Relaxed point defects in BeSiN2 (Pna21)

Each is one defect in a periodic cell, named by the atoms that it adds and removes. Nearby atoms may have rearranged, and its site needn't be the most stable one. Unless it was free, the lattice is the bulk crystal's, which may come from another functional.

N in place of one Be atom (Be31N65Si32, charge +3), loosely relaxed in r2SCAN:
128
Lattice="0 5.7413 -9.3458 0 -5.7413 -9.3458 -9.9414 5.7413 0" pbc="T T T"
N -2.083 2.135 -16.933
N -4.585 3.579 -16.946
N -7.067 5.026 -16.947
Be -0.464 -0.803 -16.346
Si -2.929 0.723 -16.332
Si -5.398 2.158 -16.349
Be -7.863 3.569 -16.329
N -0.375 2.143 -14.664
N -7.878 6.435 -14.657
N -0.42 -0.738 -14.606
N -2.881 0.703 -14.6
N -5.371 2.172 -14.601
N -7.88 3.598 -14.576
N -2.911 3.604 -14.582
N -5.397 5.009 -14.584
Si -2.068 -0.718 -14.017
Be -4.564 0.722 -14.011
Be -7.04 2.148 -14.029
Be -2.091 2.148 -14.023
Si -9.517 3.581 -14.026
Si -4.553 3.59 -14.015
Si -7.036 5.019 -14.03
Be -9.535 6.449 -14.029
N -2.087 -0.703 -12.272
N -2.064 2.138 -12.254
N -9.549 3.55 -12.259
N -4.577 3.574 -12.264
N -7.072 5.043 -12.283
N -2.078 5.046 -12.264
N -7.039 7.875 -12.258
N -9.552 9.317 -12.289
N -4.549 0.735 -12.24
N -7.043 2.125 -12.213
N -9.528 6.476 -12.25
N -4.55 6.478 -12.247
Si -0.415 -3.628 -11.764
Si -7.906 0.713 -11.766
Be -2.905 -2.142 -11.685
Be -5.379 -0.712 -11.691
Be -0.423 -0.729 -11.693
Si -2.905 0.718 -11.688
Si -5.384 2.152 -11.682
Si -0.429 2.158 -11.703
Be -7.859 3.598 -11.692
Be -2.892 3.592 -11.693
Be -5.384 5.026 -11.69
Si -7.883 6.46 -11.693
N -0.265 -3.757 -9.889
N -2.913 -2.142 -9.907
N -0.429 -0.81 -9.921
N -5.428 -0.704 -9.912
N -8.045 0.691 -9.888
N -2.866 0.701 -9.935
N -5.368 2.175 -9.928
N -0.402 2.229 -9.946
N -7.852 3.611 -9.912
N -2.866 3.639 -9.908
N -5.382 5.015 -9.913
N -0.32 5.179 -9.855
N -7.857 6.44 -9.94
N -2.888 6.463 -9.934
N -5.375 7.92 -9.937
N -7.875 9.339 -9.92
N -9.501 0.718 -9.36
Be -2.186 -3.604 -9.307
Si -4.566 -2.146 -9.347
Si -7.033 -0.783 -9.316
Si -2.071 -0.725 -9.34
Be -4.549 0.732 -9.335
Be -7.004 2.245 -9.312
Be -2.073 2.157 -9.337
Si -9.45 3.607 -9.318
Si -4.534 3.605 -9.346
Si -7.012 5.044 -9.345
Si -2.109 5.076 -9.31
Be -9.507 6.458 -9.34
Be -4.582 6.472 -9.339
Be -7.03 7.869 -9.342
Si -9.464 9.302 -9.311
N -9.501 0.749 -7.783
N -2.089 -0.7 -7.597
N -4.545 0.737 -7.572
N -7.017 2.147 -7.587
N -2.063 2.138 -7.573
N -9.534 3.574 -7.603
N -4.563 3.581 -7.601
N -7.058 5.043 -7.6
N -2.084 5.057 -7.587
N -9.518 6.477 -7.583
N -4.552 6.484 -7.571
N -7.038 7.879 -7.574
N -9.551 9.312 -7.592
Si -0.468 -3.527 -7.041
Be -2.92 -2.129 -7.002
Be -5.356 -0.717 -6.996
Be -0.423 -0.702 -7.013
Si -7.803 0.724 -7.036
Si -2.907 0.719 -7.007
Si -0.433 2.137 -7.007
Si -5.366 2.162 -7.005
Be -7.843 3.605 -6.994
Be -2.904 3.579 -6.997
Be -5.379 5.027 -7.002
Si -7.874 6.459 -7.011
N -0.425 -0.749 -5.251
N -2.877 0.702 -5.257
N -5.367 2.173 -5.263
N -0.396 2.165 -5.263
N -7.852 6.439 -5.261
N -7.87 3.606 -5.241
N -2.906 3.606 -5.232
N -5.39 5.009 -5.23
Si -2.067 -0.721 -4.682
Be -4.561 0.721 -4.674
Be -7.04 2.158 -4.684
Be -2.08 2.154 -4.685
Si -9.51 3.581 -4.701
Si -4.549 3.591 -4.669
Si -7.026 5.023 -4.682
Be -9.53 6.446 -4.727
N -2.058 2.136 -2.87
N -4.579 3.576 -2.92
N -7.071 5.041 -2.912
N -9.529 6.452 -2.94
Be -0.407 -0.709 -2.45
Be -7.869 3.575 -2.363
Si -2.92 0.717 -2.345
Si -5.397 2.154 -2.344

N in place of one Be atom (Be31N65Si32, charge -1), loosely relaxed in r2SCAN:
128
Lattice="0 5.7413 -9.3458 0 -5.7413 -9.3458 -9.9414 5.7413 0" pbc="T T T"
N -7.086 5.054 -16.976
N -2.1 2.157 -16.892
N -4.586 3.565 -16.945
Be -0.447 -0.713 -16.426
Si -2.918 0.716 -16.355
Si -5.401 2.149 -16.362
Be -7.885 3.603 -16.381
N -7.882 6.441 -14.655
N -0.424 -0.728 -14.608
N -2.885 0.696 -14.605
N -5.366 2.167 -14.619
N -0.425 2.187 -14.568
N -7.895 3.61 -14.603
N -2.92 3.614 -14.577
N -5.409 5.005 -14.598
Si -2.062 -0.721 -14.023
Be -4.564 0.713 -14.018
Be -7.043 2.157 -14.032
Be -2.093 2.155 -13.992
Si -9.528 3.585 -14.021
Si -4.562 3.589 -14.022
Si -7.052 5.024 -14.045
Be -9.545 6.461 -14.019
N -2.087 -0.715 -12.273
N -7.022 2.149 -12.304
N -9.561 3.537 -12.264
N -4.58 3.567 -12.281
N -7.074 5.038 -12.296
N -2.106 5.035 -12.275
N -9.522 6.456 -12.251
N -4.554 6.467 -12.258
N -7.035 7.859 -12.263
N -9.538 9.29 -12.269
N -4.545 0.724 -12.248
N -2.067 2.124 -12.236
Si -0.419 -3.648 -11.676
Be -2.891 -2.169 -11.683
Be -5.38 -0.736 -11.681
Si -7.816 0.703 -11.701
Si -2.905 0.702 -11.675
Si -5.398 2.143 -11.683
Si -0.421 2.135 -11.673
Be -7.872 3.572 -11.693
Be -2.903 3.583 -11.672
Be -5.391 5.01 -11.694
Si -7.883 6.449 -11.689
Be -0.4 -0.755 -11.645
N -7.455 0.694 -10.092
N -0.49 4.874 -9.98
N -0.562 -3.56 -9.89
N -2.897 -2.162 -9.907
N -5.327 -0.793 -9.911
N -0.388 -0.794 -9.876
N -2.855 0.672 -9.932
N -0.373 2.119 -9.931
N -5.311 2.178 -9.945
N -7.868 3.597 -9.928
N -2.919 3.594 -9.909
N -5.401 4.998 -9.918
N -7.842 6.434 -9.944
N -2.91 6.419 -9.932
N -5.361 7.889 -9.943
N -7.866 9.339 -9.925
Si -6.988 -0.726 -9.396
Be -4.547 0.699 -9.365
Be -7.023 2.127 -9.389
Be -2.062 2.143 -9.359
Si -4.541 3.588 -9.358
Si -7.041 5.008 -9.362
Si -2.041 5.005 -9.374
Be -9.529 6.425 -9.351
Be -4.57 6.438 -9.356
Be -7.048 7.891 -9.36
Si -9.526 9.338 -9.381
Be -2.152 -3.609 -9.319
Si -4.528 -2.185 -9.349
Si -2.031 -0.749 -9.343
Si -9.474 3.469 -9.245
N -9.357 1.54 -9.053
N -2.101 -0.699 -7.59
N -4.554 0.737 -7.581
N -9.587 0.885 -7.614
N -2.066 2.137 -7.577
N -7.034 2.157 -7.592
N -4.577 3.577 -7.605
N -7.068 5.043 -7.609
N -2.102 5.047 -7.611
N -9.523 6.493 -7.57
N -4.556 6.474 -7.577
N -7.039 7.879 -7.582
N -9.554 9.328 -7.616
N -9.578 3.653 -7.506
Si -7.879 0.748 -7.064
Be -2.928 -2.135 -6.997
Be -5.397 -0.716 -7.029
Be -0.422 -0.676 -6.981
Si -2.914 0.722 -7.018
Si -5.396 2.158 -7.03
Si -0.424 2.168 -7.023
Be -7.88 3.602 -6.997
Be -2.901 3.592 -7.021
Be -5.385 5.019 -7.021
Si -7.884 6.462 -7.021
Si -0.482 -3.487 -6.945
N -2.888 0.703 -5.268
N -5.372 2.168 -5.278
N -0.398 2.171 -5.268
N -5.39 4.997 -5.256
N -7.849 6.436 -5.275
N -0.43 -0.721 -5.21
N -7.888 3.599 -5.247
N -2.907 3.603 -5.242
Si -2.074 -0.711 -4.665
Be -4.567 0.718 -4.683
Be -7.055 2.149 -4.691
Be -2.074 2.147 -4.675
Si -9.522 3.602 -4.654
Si -4.549 3.582 -4.684
Si -7.031 5.011 -4.697
Be -9.523 6.462 -4.66
N -7.046 5.003 -2.976
N -2.06 2.113 -2.898
N -4.568 3.551 -2.938
N -9.488 6.456 -2.877
Be -0.405 -0.744 -2.296
Si -2.918 0.701 -2.332
Si -5.396 2.141 -2.347
Be -7.863 3.585 -2.348

N in place of one Be atom (Be31N65Si32, charge -3), loosely relaxed in r2SCAN:
128
Lattice="0 5.7413 -9.3458 0 -5.7413 -9.3458 -9.9414 5.7413 0" pbc="T T T"
N -4.576 3.572 -16.955
N -7.078 5.059 -16.974
N -2.047 2.121 -16.942
Si -2.87 0.704 -16.376
Si -5.386 2.152 -16.378
Be -7.896 3.625 -16.384
Be -0.579 -0.976 -16.299
N -9.776 6.101 -16.192
N -2.866 0.68 -14.618
N -5.355 2.17 -14.631
N -0.413 2.256 -14.63
N -7.89 3.624 -14.61
N -2.907 3.606 -14.601
N -5.393 5.001 -14.602
N -7.77 6.493 -14.637
N -0.51 -0.889 -14.498
Be -9.555 6.426 -14.475
Si -2.096 -0.754 -13.986
Be -4.548 0.72 -14.037
Be -7.039 2.171 -14.042
Be -2.039 2.151 -14.044
Si -9.52 3.54 -14.001
Si -4.545 3.591 -14.041
Si -7.045 5.052 -14.05
N -4.551 0.742 -12.261
N -2.06 2.131 -12.26
N -7.023 2.158 -12.303
N -9.518 3.555 -12.278
N -4.575 3.575 -12.297
N -7.059 5.049 -12.294
N -2.103 5.038 -12.297
N -4.55 6.478 -12.261
N -7.033 7.882 -12.255
N -9.535 9.311 -12.286
N -2.124 -0.709 -12.25
N -9.521 6.465 -12.228
Si -0.424 -3.58 -11.654
Be -2.898 -2.166 -11.672
Be -5.397 -0.717 -11.684
Be -0.393 -0.714 -11.693
Si -7.861 0.734 -11.685
Si -2.912 0.725 -11.685
Si -0.405 2.135 -11.704
Si -5.402 2.16 -11.698
Be -7.87 3.588 -11.693
Be -2.891 3.587 -11.692
Be -5.389 5.024 -11.702
Si -7.898 6.462 -11.71
N -0.538 -3.372 -10.018
N -7.606 0.742 -10.047
N -5.333 2.189 -9.96
N -0.485 4.894 -9.979
N -2.888 6.431 -9.954
N -2.928 -2.122 -9.917
N -5.374 -0.755 -9.917
N -0.419 -0.681 -9.918
N -2.885 0.707 -9.942
N -0.387 2.146 -9.95
N -7.885 3.618 -9.921
N -2.922 3.599 -9.935
N -5.393 5.007 -9.924
N -7.833 6.452 -9.95
N -5.361 7.908 -9.945
N -7.88 9.358 -9.924
Be -2.044 -3.586 -9.37
Si -4.548 -2.152 -9.356
Si -7.043 -0.679 -9.384
Si -2.053 -0.718 -9.37
Be -4.566 0.72 -9.366
Be -7.037 2.147 -9.358
Be -2.063 2.156 -9.372
Si -9.547 3.595 -9.356
Si -4.539 3.593 -9.365
Si -7.038 5.026 -9.367
Si -2.036 5.012 -9.38
Be -9.533 6.469 -9.375
Be -4.545 6.457 -9.361
Be -7.05 7.91 -9.367
Si -9.541 9.347 -9.378
N -9.239 1.203 -8.032
N -2.096 -0.705 -7.615
N -4.546 0.738 -7.585
N -2.064 2.117 -7.58
N -6.959 2.186 -7.586
N -4.56 3.577 -7.613
N -9.567 3.684 -7.601
N -2.161 4.98 -7.631
N -7.041 5.062 -7.617
N -9.508 6.468 -7.587
N -4.532 6.481 -7.583
N -7.028 7.885 -7.588
N -9.563 9.245 -7.626
Si -0.363 -3.608 -7.077
Si -7.917 0.768 -7.084
Be -2.876 -2.173 -7.034
Be -5.41 -0.711 -7.035
Be -0.401 -0.705 -7.022
Si -2.912 0.702 -7.031
Si -0.418 2.112 -7.024
Si -5.375 2.165 -7.021
Be -7.873 3.598 -7.045
Be -2.925 3.576 -7.029
Be -5.369 5.026 -7.031
Si -7.873 6.466 -7.032
N -2.886 0.689 -5.284
N -0.389 2.126 -5.274
N -5.349 2.17 -5.27
N -7.875 3.622 -5.26
N -5.388 5.006 -5.253
N -7.84 6.452 -5.285
N -0.419 -0.709 -5.236
N -2.936 3.587 -5.241
Si -2.057 -0.72 -4.688
Be -4.561 0.717 -4.688
Be -2.076 2.136 -4.684
Be -7.039 2.157 -4.689
Si -9.516 3.606 -4.684
Si -4.56 3.582 -4.677
Si -7.034 5.028 -4.697
Be -9.531 6.455 -4.659
N -7.059 5.04 -2.966
N -2.07 2.123 -2.939
N -4.586 3.568 -2.933
N -9.51 6.486 -2.902
Si -2.901 0.716 -2.352
Be -0.398 -0.722 -2.303
Si -5.4 2.149 -2.346
Be -7.873 3.603 -2.349

N in place of one Be atom (Be31N65Si32, charge -5), loosely relaxed in r2SCAN:
128
Lattice="0 5.7413 -9.3458 0 -5.7413 -9.3458 -9.9414 5.7413 0" pbc="T T T"
N -2.111 2.154 -16.904
N -4.548 3.543 -16.927
N -6.933 4.94 -16.849
Si -5.391 2.151 -16.368
Be -7.838 3.632 -16.377
Be -0.472 -0.741 -16.313
Si -2.915 0.719 -16.348
N -9.688 6.456 -16.294
N -2.895 0.692 -14.594
N -5.364 2.158 -14.636
N -7.919 3.633 -14.629
N -2.948 3.611 -14.552
Be -9.549 6.463 -14.583
N -7.812 6.451 -14.637
N -0.498 -0.823 -14.531
N -0.513 2.292 -14.544
N -5.386 4.987 -14.532
Be -7.044 2.217 -14.123
Si -7.062 5.054 -14.055
Si -2.092 -0.729 -13.977
Be -4.587 0.715 -13.994
Be -2.102 2.175 -13.962
Si -9.532 3.577 -14.01
Si -4.587 3.561 -13.942
N -7.074 2.264 -12.493
N -4.569 0.703 -12.254
N -9.569 3.568 -12.278
N -7.087 5.049 -12.282
N -2.126 5.042 -12.277
N -9.556 9.319 -12.265
N -2.128 -0.699 -12.24
N -2.088 2.137 -12.202
N -4.63 3.505 -12.219
N -9.55 6.475 -12.152
N -4.565 6.471 -12.235
N -7.05 7.875 -12.25
Si -7.812 0.769 -11.933
Be -2.916 -2.155 -11.661
Be -0.414 -0.698 -11.673
Si -2.951 0.728 -11.652
Si -0.424 2.15 -11.656
Be -7.89 3.589 -11.739
Be -5.408 4.96 -11.684
Si -7.915 6.459 -11.697
Si -0.433 -3.588 -11.642
Be -5.437 -0.693 -11.633
Be -2.964 3.574 -11.642
Si -5.6 1.965 -11.504
N -6.88 0.886 -10.596
N -0.543 -3.434 -9.981
N -0.506 4.921 -10.006
N -2.922 -2.131 -9.899
N -5.331 -0.763 -9.858
N -0.419 -0.709 -9.881
N -2.836 0.699 -9.912
N -5.102 2.182 -9.876
N -0.365 2.194 -9.906
N -7.923 3.586 -9.941
N -2.882 3.653 -9.882
N -5.398 4.994 -9.899
N -7.828 6.438 -9.933
N -2.905 6.452 -9.932
N -5.364 7.906 -9.932
N -7.852 9.424 -9.947
Be -2.073 -3.577 -9.353
Si -7.082 -0.479 -9.377
Be -2.049 2.188 -9.351
Si -9.559 3.556 -9.365
Si -7.049 4.979 -9.372
Si -2.02 5.052 -9.36
Be -9.527 6.485 -9.374
Be -4.573 6.453 -9.356
Be -7.053 7.953 -9.376
Si -9.494 9.441 -9.374
Si -4.553 -2.152 -9.325
Si -2.053 -0.726 -9.343
Be -4.527 0.716 -9.309
Be -7.42 1.888 -9.333
Si -4.5 3.601 -9.327
N -8.328 0.586 -8.922
N -2.098 -0.699 -7.583
N -2.06 2.145 -7.561
N -9.58 3.562 -7.604
N -4.555 3.589 -7.57
N -7.078 5.027 -7.619
N -2.114 5.046 -7.597
N -9.526 6.485 -7.587
N -4.556 6.466 -7.578
N -7.028 7.864 -7.595
N -9.548 9.341 -7.612
N -4.536 0.735 -7.533
N -7.024 2.194 -7.517
Si -7.959 0.655 -7.27
Si -7.883 6.456 -7.059
Si -0.489 -3.556 -6.955
Be -2.929 -2.158 -6.984
Be -5.386 -0.75 -6.965
Be -0.417 -0.719 -7.014
Si -2.91 0.727 -7.003
Si -5.418 2.157 -7.024
Si -0.409 2.178 -7.037
Be -7.889 3.543 -7.03
Be -2.91 3.603 -7.003
Be -5.38 5.006 -7.027
N -2.885 0.703 -5.257
N -5.362 2.16 -5.254
N -0.397 2.159 -5.28
N -7.934 3.587 -5.285
N -5.401 4.987 -5.277
N -7.862 6.428 -5.321
N -0.442 -0.706 -5.232
N -2.931 3.602 -5.219
Si -7.055 4.98 -4.773
Si -2.088 -0.721 -4.663
Be -4.579 0.706 -4.663
Be -7.079 2.11 -4.717
Be -2.079 2.148 -4.669
Si -4.572 3.574 -4.669
Be -9.553 6.469 -4.694
Si -9.548 3.609 -4.647
N -7.097 4.983 -3.084
N -2.078 2.123 -2.917
N -4.597 3.559 -2.924
N -9.518 6.488 -2.912
Be -0.415 -0.717 -2.301
Si -2.923 0.717 -2.332
Si -5.418 2.148 -2.335
Be -7.877 3.619 -2.347

N in place of one Be atom (Be31N65Si32, charge -2, atomic moments summing to 0.7 μB), loosely relaxed in r2SCAN:
128
Lattice="0 5.7413 -9.3458 0 -5.7413 -9.3458 -9.9414 5.7413 0" pbc="T T T"
N -2.114 2.119 -16.951
N -4.574 3.563 -16.947
N -7.035 5.036 -16.942
N -9.496 6.379 -16.679
Be -0.397 -0.723 -16.354
Si -2.893 0.704 -16.36
Si -5.383 2.145 -16.359
Be -7.868 3.605 -16.369
N -0.411 2.189 -14.676
N -0.432 -0.774 -14.551
N -2.873 0.678 -14.607
N -5.355 2.159 -14.61
N -7.875 3.605 -14.581
N -2.904 3.595 -14.592
N -5.385 4.986 -14.584
N -7.792 6.445 -14.576
Be -2.025 2.141 -14.061
Be -9.534 6.481 -14.125
Si -2.057 -0.737 -14.015
Be -4.543 0.708 -14.018
Be -7.037 2.15 -14.015
Si -9.514 3.577 -14.013
Si -4.536 3.575 -14.023
Si -7.024 5.019 -14.013
N -2.091 -0.728 -12.263
N -7.025 2.14 -12.264
N -2.055 2.113 -12.251
N -9.545 3.53 -12.257
N -4.574 3.556 -12.277
N -7.058 5.027 -12.265
N -2.115 5.021 -12.29
N -9.514 6.453 -12.252
N -4.576 6.464 -12.269
N -9.54 9.285 -12.299
N -4.54 0.725 -12.243
N -7.034 7.872 -12.239
Si -0.468 -3.651 -11.785
Be -2.908 -2.177 -11.695
Be -0.393 -0.751 -11.676
Be -5.391 -0.727 -11.672
Si -7.869 0.719 -11.651
Si -2.896 0.7 -11.682
Si -5.394 2.139 -11.678
Si -0.41 2.136 -11.693
Be -7.856 3.578 -11.671
Be -2.89 3.566 -11.679
Be -5.382 5.008 -11.689
Si -7.88 6.452 -11.693
N -0.839 -3.794 -10.137
N -7.685 0.737 -9.984
N -0.503 4.876 -9.994
N -3.002 6.351 -9.96
N -2.936 -2.15 -9.926
N -5.383 -0.754 -9.907
N -0.387 -0.762 -9.891
N -2.856 0.664 -9.935
N -0.37 2.13 -9.939
N -5.336 2.165 -9.937
N -2.917 3.563 -9.91
N -7.784 3.665 -9.909
N -5.364 5 -9.918
N -7.828 6.454 -9.935
N -5.37 7.902 -9.936
N -7.882 9.361 -9.911
Be -2.288 -3.687 -9.381
Si -7.048 -0.682 -9.357
Be -4.553 0.701 -9.357
Be -2.054 2.134 -9.361
Si -4.535 3.573 -9.351
Si -2.051 4.996 -9.373
Be -7.052 7.922 -9.354
Si -9.54 9.355 -9.367
Si -4.563 -2.155 -9.349
Si -2.041 -0.764 -9.348
Be -7.041 2.134 -9.344
Si -6.967 5.064 -9.345
Be -4.575 6.428 -9.348
Be -9.516 6.48 -9.347
Si -9.319 3.764 -9.17
N -0.016 -3.508 -9.138
N -2.074 -0.722 -7.603
N -4.54 0.726 -7.582
N -7.03 2.133 -7.561
N -2.053 2.119 -7.577
N -4.575 3.563 -7.601
N -2.096 5.024 -7.611
N -7.016 5.068 -7.596
N -9.5 6.492 -7.568
N -4.548 6.465 -7.567
N -7.023 7.885 -7.573
N -9.542 9.304 -7.607
N -9.427 3.732 -7.437
Si -0.363 -3.606 -7.28
Be -2.886 -2.183 -7.016
Be -5.386 -0.733 -7.018
Si -7.883 0.7 -6.997
Si -2.899 0.698 -7.03
Si -5.392 2.141 -7.019
Si -0.411 2.159 -7.018
Be -2.894 3.587 -7.025
Be -5.364 5.024 -7.002
Si -7.861 6.469 -7.009
Be -0.38 -0.687 -6.945
Be -7.813 3.609 -6.942
N -2.885 0.679 -5.287
N -5.351 2.161 -5.27
N -0.388 2.159 -5.266
N -2.912 3.598 -5.25
N -7.835 6.437 -5.267
N -0.421 -0.719 -5.212
N -7.847 3.601 -5.208
N -5.385 5 -5.233
Si -2.061 -0.731 -4.681
Be -4.562 0.706 -4.688
Be -7.03 2.145 -4.66
Be -2.097 2.132 -4.71
Si -9.526 3.559 -4.715
Si -4.547 3.579 -4.68
Si -7.026 5.019 -4.658
Be -9.514 6.443 -4.671
N -2.117 2.098 -2.979
N -4.584 3.558 -2.933
N -7.053 5.039 -2.928
N -9.497 6.45 -2.929
Si -2.94 0.682 -2.356
Be -0.41 -0.751 -2.32
Si -5.4 2.143 -2.339
Be -7.878 3.596 -2.341

N in place of one Be atom (Be31N65Si32, charge -4, atomic moments summing to 0.7 μB), loosely relaxed in r2SCAN:
128
Lattice="0 5.7413 -9.3458 0 -5.7413 -9.3458 -9.9414 5.7413 0" pbc="T T T"
N -2.102 2.148 -16.911
N -4.553 3.546 -16.932
N -6.944 4.962 -16.873
Si -2.912 0.716 -16.353
Si -5.391 2.149 -16.367
Be -7.846 3.62 -16.373
N -9.65 6.444 -16.363
Be -0.464 -0.748 -16.32
N -2.892 0.693 -14.597
N -5.362 2.161 -14.63
N -0.488 2.268 -14.56
N -7.904 3.625 -14.616
N -2.933 3.61 -14.566
N -7.795 6.452 -14.644
N -0.483 -0.814 -14.541
N -5.381 4.991 -14.549
Be -9.533 6.46 -14.519
Be -7.037 2.199 -14.088
Si -2.085 -0.729 -13.987
Be -4.582 0.713 -14.003
Be -2.094 2.168 -13.978
Si -9.527 3.576 -14.01
Si -4.57 3.571 -13.975
Si -7.049 5.048 -14.049
N -7.046 2.227 -12.423
N -9.557 3.566 -12.278
N -7.079 5.046 -12.282
N -2.121 5.042 -12.285
N -7.046 7.876 -12.25
N -9.553 9.312 -12.27
N -2.125 -0.7 -12.249
N -4.574 0.713 -12.246
N -2.085 2.135 -12.216
N -4.608 3.529 -12.245
N -9.541 6.473 -12.188
N -4.562 6.473 -12.242
Si -7.819 0.754 -11.855
Be -2.913 -2.159 -11.666
Be -0.412 -0.702 -11.68
Si -2.943 0.724 -11.659
Si -0.423 2.142 -11.669
Be -7.885 3.585 -11.722
Be -2.935 3.583 -11.652
Be -5.403 4.987 -11.686
Si -7.91 6.46 -11.7
Si -0.433 -3.589 -11.646
Be -5.432 -0.706 -11.629
Si -5.499 2.07 -11.58
N -7.061 0.843 -10.412
N -0.545 -3.425 -9.986
N -0.515 4.897 -10.009
N -2.928 -2.13 -9.904
N -5.366 -0.774 -9.867
N -0.428 -0.699 -9.89
N -2.86 0.7 -9.92
N -5.157 2.193 -9.915
N -0.38 2.169 -9.917
N -7.929 3.595 -9.927
N -2.895 3.642 -9.893
N -5.404 4.999 -9.905
N -7.839 6.438 -9.938
N -2.905 6.448 -9.938
N -5.369 7.902 -9.933
N -7.878 9.395 -9.932
Be -2.075 -3.579 -9.36
Si -2.066 -0.722 -9.351
Be -2.061 2.178 -9.357
Si -9.575 3.572 -9.367
Si -7.052 4.993 -9.366
Si -2.029 5.044 -9.364
Be -9.535 6.475 -9.368
Be -4.571 6.454 -9.358
Be -7.058 7.935 -9.371
Si -9.526 9.4 -9.376
Si -4.559 -2.152 -9.334
Si -7.126 -0.56 -9.338
Be -4.562 0.713 -9.337
Be -7.426 2.005 -9.274
Si -4.513 3.601 -9.339
N -8.448 0.609 -8.914
N -2.098 -0.702 -7.592
N -4.541 0.739 -7.55
N -2.061 2.141 -7.567
N -9.573 3.561 -7.606
N -4.557 3.588 -7.583
N -7.074 5.032 -7.614
N -2.11 5.043 -7.601
N -9.523 6.48 -7.581
N -4.554 6.467 -7.578
N -7.03 7.868 -7.589
N -9.549 9.329 -7.611
N -7.014 2.194 -7.535
Si -7.914 0.683 -7.214
Si -0.477 -3.565 -6.971
Be -2.921 -2.16 -6.998
Be -5.376 -0.745 -6.982
Be -0.417 -0.72 -7.015
Si -2.911 0.724 -7.014
Si -5.401 2.163 -7.024
Si -0.413 2.169 -7.031
Be -7.886 3.563 -7.022
Be -2.906 3.603 -7.01
Be -5.38 5.011 -7.025
Si -7.881 6.458 -7.044
N -2.884 0.702 -5.267
N -5.359 2.166 -5.261
N -0.393 2.159 -5.278
N -7.918 3.594 -5.274
N -5.398 4.991 -5.268
N -7.854 6.435 -5.303
N -0.435 -0.713 -5.235
N -2.925 3.603 -5.227
Si -2.08 -0.718 -4.671
Be -4.57 0.711 -4.67
Be -7.065 2.12 -4.707
Be -2.077 2.147 -4.673
Si -9.54 3.605 -4.654
Si -4.564 3.578 -4.67
Si -7.047 4.993 -4.744
Be -9.544 6.467 -4.681
N -7.079 4.999 -3.044
N -2.076 2.124 -2.924
N -4.592 3.561 -2.927
N -9.513 6.488 -2.908
Be -0.414 -0.72 -2.305
Si -2.918 0.718 -2.338
Si -5.413 2.149 -2.336
Be -7.877 3.615 -2.341

N in place of one Si atom (Be32N65Si31, charge +1), loosely relaxed in r2SCAN:
128
Lattice="0 5.7413 -9.3458 0 -5.7413 -9.3458 -9.9414 5.7413 0" pbc="T T T"
N -2.074 2.131 -16.93
N -4.577 3.567 -16.941
N -7.058 5.039 -16.943
N -9.509 6.471 -16.935
Be -0.417 -0.722 -16.364
Si -2.914 0.709 -16.357
Si -5.395 2.15 -16.35
Be -7.863 3.59 -16.358
N -0.375 2.197 -14.678
N -0.421 -0.728 -14.596
N -2.875 0.701 -14.609
N -5.364 2.168 -14.602
N -7.873 3.608 -14.587
N -2.909 3.607 -14.585
N -5.392 5.006 -14.574
N -7.848 6.439 -14.606
Si -2.057 -0.718 -14.023
Be -4.556 0.719 -14.013
Be -7.043 2.158 -14.014
Be -2.072 2.158 -14.04
Si -9.514 3.598 -14.048
Si -4.548 3.588 -14.015
Si -7.031 5.02 -14.015
Be -9.525 6.465 -14.043
N -2.071 -0.709 -12.266
N -2.057 2.134 -12.258
N -9.538 3.591 -12.3
N -4.578 3.57 -12.267
N -7.075 5.034 -12.259
N -2.083 5.043 -12.28
N -7.033 7.877 -12.252
N -9.549 9.315 -12.289
N -4.539 0.736 -12.232
N -7.042 2.146 -12.226
N -9.524 6.476 -12.246
N -4.541 6.474 -12.236
Si -0.396 -3.534 -11.684
Be -2.899 -2.151 -11.683
Be -5.379 -0.722 -11.684
Be -0.38 -0.747 -11.704
Si -7.875 0.718 -11.681
Si -2.889 0.711 -11.687
Si -5.394 2.153 -11.678
Si -0.422 2.156 -11.69
Be -7.921 3.592 -11.699
Be -2.899 3.591 -11.689
Be -5.395 5.014 -11.681
Si -7.881 6.466 -11.691
N -0.298 -3.398 -9.868
N -2.913 -2.151 -9.907
N -0.325 -0.903 -9.858
N -5.388 -0.741 -9.908
N -7.848 0.69 -9.932
N -2.811 0.665 -9.937
N -5.392 2.168 -9.927
N -0.389 2.159 -9.938
N -8.093 3.599 -9.855
N -2.921 3.607 -9.911
N -5.465 4.968 -9.909
N -0.419 5.024 -9.91
N -7.865 6.452 -9.938
N -2.86 6.451 -9.933
N -5.371 7.906 -9.935
N -7.877 9.348 -9.913
N -9.536 3.592 -9.353
Si -9.516 9.333 -9.351
Be -2.092 -3.558 -9.321
Si -4.556 -2.161 -9.342
Si -2.049 -0.779 -9.324
Si -7.027 -0.726 -9.344
Be -9.477 0.736 -9.326
Be -4.557 0.702 -9.339
Be -7.096 2.121 -9.321
Be -2.066 2.145 -9.344
Si -4.567 3.582 -9.343
Si -7.103 5.036 -9.323
Si -2.064 5.02 -9.348
Be -9.49 6.453 -9.326
Be -4.581 6.461 -9.341
Be -7.045 7.897 -9.343
N -9.551 3.581 -7.8
N -2.086 -0.709 -7.593
N -4.544 0.732 -7.574
N -7.036 2.13 -7.575
N -2.063 2.134 -7.576
N -4.581 3.571 -7.597
N -7.077 5.045 -7.592
N -2.093 5.039 -7.602
N -9.517 6.485 -7.579
N -4.554 6.472 -7.574
N -7.034 7.875 -7.571
N -9.547 9.315 -7.603
Si -0.429 -3.601 -7.085
Be -0.416 -0.692 -7.063
Be -7.848 3.589 -7.06
Be -2.906 -2.156 -6.999
Be -5.382 -0.723 -7.004
Si -7.873 0.711 -7.005
Si -2.906 0.72 -7.011
Si -5.389 2.15 -7.01
Si -0.426 2.16 -7.016
Be -2.899 3.589 -7.009
Be -5.383 5.02 -7.008
Si -7.882 6.47 -6.997
N -0.416 -0.735 -5.267
N -2.873 0.704 -5.262
N -5.364 2.168 -5.263
N -0.392 2.175 -5.268
N -7.885 3.613 -5.271
N -7.853 6.45 -5.253
N -2.904 3.605 -5.231
N -5.393 5.006 -5.236
Si -2.059 -0.719 -4.684
Be -4.556 0.717 -4.669
Be -7.042 2.151 -4.683
Be -2.064 2.155 -4.672
Si -9.515 3.597 -4.693
Si -4.547 3.588 -4.675
Si -7.034 5.025 -4.682
Be -9.532 6.472 -4.675
N -2.041 2.145 -2.869
N -4.573 3.569 -2.925
N -7.067 5.041 -2.932
N -9.526 6.502 -2.869
Be -0.416 -0.711 -2.339
Si -2.896 0.719 -2.337
Si -5.391 2.151 -2.34
Be -7.868 3.591 -2.343
